Relaxed structures from a DFT study of interstitial Ta in HfZrO4 (P-1)

They can include metastable forms and reference structures, such as a clean host or a free molecule. Learned potentials proposed many of the starting structures, and made any amorphous part.

A periodic cell (Hf12O48TaZr12, charge +4, net moment 1 μB), relaxed in DD-RSH-CAM:
73
Lattice="-6.0065 5.1987 -5.2178 -6.0416 -5.2094 -5.2139 -3.3502 0.0228 10.493" pbc="T T T"
O -8.573 -0.916 -7.048
Zr -10.257 0.205 -6.666
Hf -7.434 -2.424 -6.309
Hf -7.417 2.835 -6.29
O -9.038 1.666 -5.927
O -10.93 -1.291 -5.3
O -6.272 -4.001 -5.058
O -6.066 1.082 -5.049
O -11.385 1.252 -5.032
O -8.102 -1.739 -4.444
O -8.136 3.485 -4.414
Hf -4.776 -2.994 -4.079
Hf -9.855 -2.811 -4.095
Hf -9.842 2.372 -4.085
Hf -4.755 2.56 -4.06
Zr -7.051 -0.226 -3.661
Zr -12.053 -0.251 -3.642
O -8.639 0.899 -3.33
O -5.12 -1.075 -3.119
O -10.467 -1.367 -2.687
O -5.391 3.969 -2.687
O -5.818 -3.732 -2.417
O -10.924 1.313 -2.441
O -5.73 1.426 -2.447
O -12.792 -0.964 -1.766
O -7.552 -0.909 -1.787
O -2.503 -0.888 -1.837
O -7.707 4.303 -1.796
Zr -9.369 0.19 -1.456
Zr -4.257 0.227 -1.486
Zr -14.417 0.19 -1.412
Hf -6.474 2.839 -1.058
Hf -6.548 -2.462 -0.921
O -8.172 1.704 -0.771
O -3.046 1.679 -0.783
O -8.215 -3.52 -0.676
O -4.936 -1.279 -0.155
O -10.064 -1.303 -0.093
O -10.501 1.261 0.124
O -5.349 1.251 0.166
O -12.421 -1.693 0.81
O -7.213 3.504 0.804
O -7.225 -1.721 0.944
Hf -8.914 2.429 1.044
Hf -8.936 -2.833 1.163
Zr -11.262 -0.219 1.496
Zr -5.996 -0.173 1.538
Zr -1.005 -0.216 1.556
O -7.735 0.908 1.789
O -7.744 -4.323 1.929
O -12.898 0.883 1.93
O -2.637 0.919 1.891
O -9.698 -1.341 2.458
O -4.553 -1.348 2.537
O -9.478 3.858 2.59
O -10.177 1.449 2.687
O -10.02 -3.865 2.83
O -4.95 1.321 2.778
Zr -8.731 0.223 3.369
O -6.836 -0.814 3.705
Zr -3.372 0.21 3.751
Hf -5.551 -2.456 4.155
Hf -5.553 2.785 4.181
O -7.24 -3.54 4.577
O -7.236 1.554 4.592
O -9.081 -1.355 5.037
O -4.021 -1.289 5.177
O -9.162 3.877 5.185
O -4.459 1.239 5.422
Ta -7.527 -0.19 5.587
O -6.319 -1.636 6.061
Zr -4.857 -0.183 6.932
O -6.775 0.934 7.033

A periodic cell (Hf12O48TaZr12, charge +3), relaxed in DD-RSH-CAM:
73
Lattice="-6.0065 5.1987 -5.2178 -6.0416 -5.2094 -5.2139 -3.3502 0.0228 10.493" pbc="T T T"
O -8.582 -0.923 -7.044
Zr -10.257 0.204 -6.676
Hf -7.419 -2.421 -6.304
Hf -7.397 2.813 -6.291
O -9.044 1.666 -5.929
O -10.934 -1.291 -5.301
O -6.268 -4.006 -5.056
O -6.088 1.098 -5.071
O -11.387 1.251 -5.035
O -8.112 -1.73 -4.439
O -8.135 3.482 -4.408
Hf -4.753 -2.975 -4.092
Hf -9.851 -2.815 -4.095
Hf -9.841 2.372 -4.087
Hf -4.729 2.531 -4.066
Zr -7.026 -0.226 -3.67
Zr -12.058 -0.252 -3.645
O -8.635 0.894 -3.338
O -5.099 -1.067 -3.105
O -10.468 -1.364 -2.688
O -5.39 3.957 -2.689
O -5.811 -3.725 -2.421
O -10.922 1.314 -2.446
O -5.749 1.416 -2.448
O -12.792 -0.957 -1.778
O -7.549 -0.91 -1.79
O -2.509 -0.899 -1.825
O -7.7 4.309 -1.793
Zr -9.366 0.192 -1.465
Zr -4.252 0.235 -1.49
Zr -14.431 0.184 -1.414
Hf -6.477 2.838 -1.059
Hf -6.549 -2.463 -0.922
O -8.178 1.71 -0.781
O -3.039 1.676 -0.764
O -8.222 -3.52 -0.679
O -4.943 -1.278 -0.155
O -10.05 -1.303 -0.093
O -10.498 1.254 0.115
O -5.352 1.252 0.165
O -12.419 -1.656 0.796
O -7.217 3.499 0.805
O -7.228 -1.735 0.945
Hf -8.924 2.417 1.056
Hf -8.948 -2.841 1.17
Zr -11.237 -0.214 1.511
Zr -6.019 -0.17 1.546
Zr -0.993 -0.223 1.55
O -7.743 0.9 1.767
O -7.747 -4.328 1.92
O -12.9 0.872 1.922
O -2.631 0.916 1.891
O -9.708 -1.371 2.473
O -4.549 -1.346 2.534
O -9.486 3.861 2.587
O -10.196 1.46 2.68
O -10.022 -3.882 2.836
O -4.947 1.326 2.778
Zr -8.715 0.218 3.426
O -6.825 -0.807 3.694
Zr -3.377 0.206 3.751
Hf -5.558 -2.447 4.16
Hf -5.557 2.796 4.186
O -7.253 -3.536 4.553
O -7.24 1.598 4.575
O -9.101 -1.364 5.07
O -4.016 -1.289 5.169
O -9.161 3.881 5.182
O -4.473 1.235 5.423
Ta -7.52 -0.167 5.581
O -6.295 -1.687 6.061
Zr -4.905 -0.199 6.937
O -6.747 1.006 7.077

A periodic cell (Hf12O48TaZr12, charge +2, net moment 1 μB), relaxed in DD-RSH-CAM:
73
Lattice="-6.0065 5.1987 -5.2178 -6.0416 -5.2094 -5.2139 -3.3502 0.0228 10.493" pbc="T T T"
O -8.577 -0.929 -7.035
Zr -10.252 0.199 -6.682
Hf -7.399 -2.427 -6.306
Hf -7.408 2.839 -6.325
O -9.048 1.676 -5.946
O -10.94 -1.292 -5.301
O -6.284 -4.028 -5.071
O -6.067 1.097 -5.061
O -11.379 1.252 -5.035
O -8.106 -1.729 -4.43
O -8.131 3.48 -4.416
Hf -9.843 -2.813 -4.091
Hf -9.837 2.374 -4.088
Hf -4.728 2.527 -4.079
Zr -6.999 -0.23 -3.678
Zr -12.061 -0.253 -3.645
O -8.625 0.893 -3.348
O -5.091 -1.08 -3.075
O -10.465 -1.358 -2.69
O -5.395 3.948 -2.691
O -5.81 -3.733 -2.428
O -10.916 1.318 -2.441
O -5.774 1.413 -2.442
O -12.804 -0.965 -1.795
O -7.546 -0.908 -1.795
O -2.528 -0.871 -1.812
O -7.705 4.305 -1.797
Zr -9.358 0.201 -1.467
Zr -4.257 0.253 -1.474
Zr -14.469 0.17 -1.449
Hf -6.488 2.838 -1.055
Hf -6.534 -2.454 -0.936
O -8.18 1.709 -0.77
O -8.191 -3.523 -0.687
O -3.038 1.684 -0.738
O -10.041 -1.284 -0.096
O -4.936 -1.275 -0.144
O -10.495 1.255 0.125
O -5.358 1.258 0.175
O -12.411 -1.651 0.79
O -7.23 3.507 0.802
O -7.224 -1.72 0.927
Hf -8.951 2.432 1.076
Hf -8.942 -2.836 1.17
Zr -11.225 -0.212 1.517
Zr -0.991 -0.225 1.545
Zr -6.028 -0.174 1.56
O -7.746 0.919 1.795
O -7.737 -4.322 1.905
O -12.917 0.826 1.915
O -2.629 0.915 1.893
O -9.692 -1.351 2.474
O -4.545 -1.344 2.526
O -9.519 3.852 2.567
O -10.191 1.434 2.702
O -10.019 -3.861 2.821
O -4.941 1.329 2.78
Zr -8.685 0.218 3.473
O -6.839 -0.839 3.665
Zr -3.379 0.213 3.76
Hf -5.581 -2.443 4.174
Hf -5.555 2.801 4.187
O -7.268 -3.567 4.526
O -7.22 1.609 4.574
O -9.093 -1.399 5.063
O -4.029 -1.284 5.139
O -9.168 3.878 5.166
O -4.424 1.29 5.407
Ta -7.461 -0.172 5.645
O -6.303 -1.83 6.118
Hf -8.092 -2.962 6.379
Zr -5.013 -0.171 6.873
O -6.754 1.078 7.143

A periodic cell (Hf12O48TaZr12, charge +1), relaxed in DD-RSH-CAM:
73
Lattice="-6.0065 5.1987 -5.2178 -6.0416 -5.2094 -5.2139 -3.3502 0.0228 10.493" pbc="T T T"
O -8.568 -0.922 -7.049
Zr -10.242 0.202 -6.705
Hf -7.389 2.846 -6.35
Hf -7.387 -2.416 -6.322
O -9.048 1.694 -5.977
O -10.932 -1.286 -5.321
O -6.28 -4.028 -5.096
O -6.062 1.127 -5.11
O -11.367 1.261 -5.056
O -8.11 -1.729 -4.438
O -8.116 3.484 -4.431
Hf -9.832 -2.804 -4.102
Hf -9.824 2.382 -4.103
Zr -12.056 -0.238 -3.664
Zr -6.958 -0.237 -3.707
O -8.613 0.901 -3.378
O -5.106 -1.139 -3.017
O -10.465 -1.343 -2.712
O -5.384 3.933 -2.707
O -5.807 -3.754 -2.453
O -10.91 1.345 -2.455
O -5.767 1.398 -2.463
O -12.795 -0.944 -1.812
O -7.555 -0.903 -1.814
O -2.506 -0.846 -1.808
O -7.692 4.307 -1.816
Zr -14.481 0.183 -1.478
Zr -9.348 0.218 -1.496
Zr -4.236 0.257 -1.471
Hf -6.476 2.838 -1.076
Hf -6.509 -2.43 -0.983
O -8.166 1.715 -0.786
O -8.16 -3.51 -0.716
O -3.033 1.696 -0.741
O -10.029 -1.267 -0.12
O -4.922 -1.267 -0.144
O -10.485 1.268 0.104
O -5.353 1.267 0.162
O -12.384 -1.649 0.777
O -7.223 3.521 0.779
O -7.213 -1.701 0.886
Hf -8.928 -2.818 1.145
Hf -8.955 2.448 1.066
Zr -11.201 -0.195 1.499
Zr -0.965 -0.22 1.527
Zr -6.031 -0.168 1.552
O -7.73 0.949 1.789
O -7.725 -4.305 1.881
O -12.92 0.804 1.889
O -2.617 0.915 1.872
O -9.681 -1.333 2.448
O -4.541 -1.325 2.514
O -9.5 3.852 2.555
O -10.197 1.438 2.674
O -10.004 -3.833 2.799
O -4.927 1.341 2.763
Zr -8.666 0.243 3.471
O -6.871 -0.854 3.63
Zr -3.362 0.228 3.744
Hf -5.59 -2.4 4.177
Hf -5.554 2.803 4.171
O -7.264 -3.553 4.502
O -7.2 1.628 4.554
O -9.127 -1.392 5.052
O -4.005 -1.272 5.107
O -9.156 3.9 5.149
O -4.39 1.314 5.38
Ta -7.517 -0.181 5.72
O -6.271 -1.855 6.165
Hf -8.064 -2.951 6.351
Hf -8.054 2.546 6.372
Zr -5.05 -0.16 6.815
O -6.739 1.098 7.167

A periodic cell (Hf12O48TaZr12, charge +3, net moment 2 μB), relaxed in DD-RSH-CAM:
73
Lattice="-6.0065 5.1987 -5.2178 -6.0416 -5.2094 -5.2139 -3.3502 0.0228 10.493" pbc="T T T"
O -8.58 -0.923 -7.032
Zr -10.266 0.198 -6.669
Hf -7.423 -2.432 -6.304
Hf -7.439 2.853 -6.316
O -9.058 1.673 -5.939
O -10.95 -1.294 -5.296
O -6.298 -4.028 -5.068
O -6.058 1.071 -5.037
O -11.392 1.251 -5.028
O -8.111 -1.742 -4.429
O -8.146 3.479 -4.415
Hf -4.774 -3.001 -4.097
Hf -9.862 -2.812 -4.087
Hf -9.852 2.371 -4.081
Hf -4.763 2.551 -4.069
Zr -7.041 -0.234 -3.664
Zr -12.071 -0.254 -3.637
O -8.645 0.894 -3.336
O -5.125 -1.084 -3.084
O -10.48 -1.362 -2.684
O -5.408 3.958 -2.687
O -5.829 -3.739 -2.42
O -10.933 1.315 -2.432
O -5.767 1.422 -2.439
O -12.818 -0.973 -1.779
O -7.564 -0.909 -1.785
O -2.531 -0.865 -1.817
O -7.723 4.299 -1.793
Zr -9.378 0.196 -1.454
Zr -4.273 0.243 -1.463
Zr -14.468 0.173 -1.44
Hf -6.499 2.836 -1.05
Hf -6.548 -2.457 -0.929
O -8.191 1.704 -0.759
O -3.059 1.686 -0.751
O -8.204 -3.522 -0.679
O -10.07 -1.288 -0.09
O -4.944 -1.278 -0.139
O -10.513 1.261 0.138
O -5.37 1.254 0.18
O -12.426 -1.688 0.813
O -7.24 3.507 0.807
O -7.234 -1.714 0.935
Hf -8.953 2.436 1.071
Hf -8.944 -2.83 1.169
Zr -11.257 -0.219 1.511
Zr -6.02 -0.178 1.559
Zr -1.016 -0.222 1.555
O -7.755 0.917 1.816
O -7.749 -4.32 1.919
O -12.928 0.835 1.925
O -2.648 0.914 1.896
O -4.564 -1.35 2.536
O -9.696 -1.33 2.467
O -9.525 3.854 2.572
O -10.186 1.427 2.713
O -10.032 -3.853 2.818
O -4.957 1.323 2.784
Zr -8.713 0.219 3.43
O -6.854 -0.838 3.688
Zr -3.388 0.214 3.761
Hf -5.588 -2.454 4.175
Hf -5.57 2.787 4.188
O -7.268 -3.575 4.552
O -7.232 1.573 4.594
O -9.091 -1.398 5.035
O -4.051 -1.283 5.156
O -9.18 3.868 5.175
O -4.433 1.284 5.413
Ta -7.496 -0.195 5.658
O -6.35 -1.782 6.127
Zr -4.964 -0.161 6.874
O -6.785 0.996 7.113

A periodic cell (Hf12O48TaZr12, charge +4, net moment 1 μB), relaxed in DD-RSH-CAM:
73
Lattice="-6.0065 5.1987 -5.2178 -6.0416 -5.2094 -5.2139 -3.3502 0.0228 10.493" pbc="T T T"
O -8.552 -0.905 -6.968
Zr -10.293 0.173 -6.713
Hf -7.357 2.834 -6.334
Hf -7.372 -2.427 -6.222
O -9.066 1.724 -6.121
O -10.94 -1.252 -5.34
O -6.263 -3.906 -5.134
O -6.223 1.307 -5.081
O -11.353 1.283 -5.023
O -8.076 3.522 -4.498
O -8.117 -1.702 -4.406
Hf -9.742 2.464 -4.254
Hf -9.813 -2.837 -4.12
Zr -12.031 -0.222 -3.695
Zr -6.923 -0.187 -3.719
O -8.737 0.912 -3.39
O -10.563 -1.428 -2.726
O -5.365 -1.313 -2.736
O -5.3 3.891 -2.739
O -5.73 -3.845 -2.495
O -5.821 1.368 -2.489
O -11.17 1.071 -2.055
O -2.538 -0.875 -1.887
O -7.611 4.293 -1.853
O -7.649 -0.898 -1.846
O -12.856 -0.901 -1.71
Zr -9.233 0.232 -1.516
Zr -4.234 0.253 -1.533
Hf -6.448 -2.368 -1.088
Hf -6.434 2.814 -1.082
O -8.153 -3.482 -0.757
O -3.033 1.708 -0.767
O -8.185 1.743 -0.732
Ta -12.113 0.224 -0.261
O -4.905 -1.249 -0.143
O -10.226 -1.072 -0.133
O -5.36 1.294 0.125
O -10.558 1.381 0.281
O -12.405 -1.526 0.724
O -7.254 -1.663 0.752
O -7.202 3.532 0.823
Hf -8.875 -2.831 1.119
Hf -8.857 2.424 1.131
Zr -6.035 -0.204 1.49
Zr -0.868 -0.197 1.503
O -12.804 0.84 1.614
O -2.541 0.91 1.835
O -7.781 -4.309 1.881
Zr -10.914 -0.195 1.943
O -7.716 0.92 1.875
O -4.466 -1.464 2.463
O -9.619 3.89 2.49
O -9.468 -1.418 2.627
O -10.161 -3.837 2.728
O -4.859 1.244 2.726
O -9.943 1.366 2.86
O -6.739 -0.859 3.389
Zr -8.774 -4.987 3.611
Zr -3.234 0.232 3.701
Zr -8.378 0.241 3.823
Hf -5.509 -2.209 4.125
Hf -5.493 2.647 4.107
O -7.314 -3.536 4.471
O -7.222 1.718 4.509
O -4.014 -1.193 5.102
O -9.139 3.993 5.108
O -9.139 -1.235 5.196
O -4.435 1.357 5.348
O -6.392 -1.63 5.961
Hf -8.081 -2.72 6.373
Hf -8.044 2.454 6.353
Zr -5.226 -0.16 6.733
O -6.852 0.991 7.084

A periodic cell (Hf12O48TaZr12, charge +4, atomic moments summing to 0.9 μB), relaxed in r2SCAN:
73
Lattice="-6.0065 5.1987 -5.2178 -6.0416 -5.2094 -5.2139 -3.3502 0.0228 10.493" pbc="T T T"
O -8.52 -0.88 -6.923
Zr -10.294 0.186 -6.718
Hf -7.348 2.838 -6.333
Hf -7.371 -2.426 -6.215
O -9.071 1.761 -6.141
O -10.918 -1.257 -5.326
O -6.277 -3.9 -5.14
O -6.239 1.317 -5.092
O -11.366 1.295 -5.04
O -8.055 3.48 -4.466
O -8.104 -1.741 -4.368
Hf -9.743 2.461 -4.252
Hf -9.822 -2.832 -4.118
Zr -12.024 -0.221 -3.697
Zr -6.919 -0.184 -3.717
O -8.768 0.882 -3.423
O -10.528 -1.425 -2.708
O -5.339 -1.321 -2.723
O -5.27 3.878 -2.73
O -5.765 -3.834 -2.503
O -5.85 1.385 -2.499
O -11.193 1.092 -2.077
O -7.614 -0.867 -1.8
O -2.503 -0.839 -1.84
O -7.577 4.323 -1.812
O -12.861 -0.917 -1.716
Zr -9.249 0.233 -1.506
Zr -4.244 0.259 -1.529
Hf -6.442 -2.37 -1.085
Hf -6.427 2.816 -1.079
O -8.173 -3.44 -0.799
O -8.193 1.783 -0.762
O -3.049 1.752 -0.791
Ta -12.131 0.212 -0.254
O -4.888 -1.255 -0.132
O -10.194 -1.111 -0.103
O -5.375 1.302 0.116
O -10.554 1.375 0.265
O -7.238 -1.702 0.779
O -12.399 -1.553 0.751
O -7.19 3.503 0.84
Hf -8.89 -2.822 1.096
Hf -8.859 2.427 1.125
Zr -6.026 -0.209 1.488
Zr -0.861 -0.197 1.505
O -12.837 0.832 1.615
O -7.807 -4.317 1.838
O -7.752 0.885 1.832
O -2.583 0.873 1.788
Zr -10.892 -0.203 1.941
O -4.436 -1.48 2.476
O -9.606 3.878 2.483
O -9.433 -1.435 2.637
O -10.193 -3.807 2.715
O -4.886 1.261 2.714
O -9.956 1.392 2.852
O -6.707 -0.838 3.428
Zr -8.789 -4.98 3.595
Zr -3.25 0.227 3.698
Zr -8.381 0.249 3.828
Hf -5.499 -2.219 4.127
Hf -5.485 2.656 4.101
O -7.325 -3.515 4.462
O -7.226 1.753 4.485
O -3.999 -1.215 5.11
O -9.117 3.992 5.116
O -9.127 -1.24 5.203
O -4.45 1.345 5.333
O -6.385 -1.676 5.989
Hf -8.054 2.454 6.349
Hf -8.094 -2.717 6.384
Zr -5.223 -0.17 6.721
O -6.881 0.969 7.047
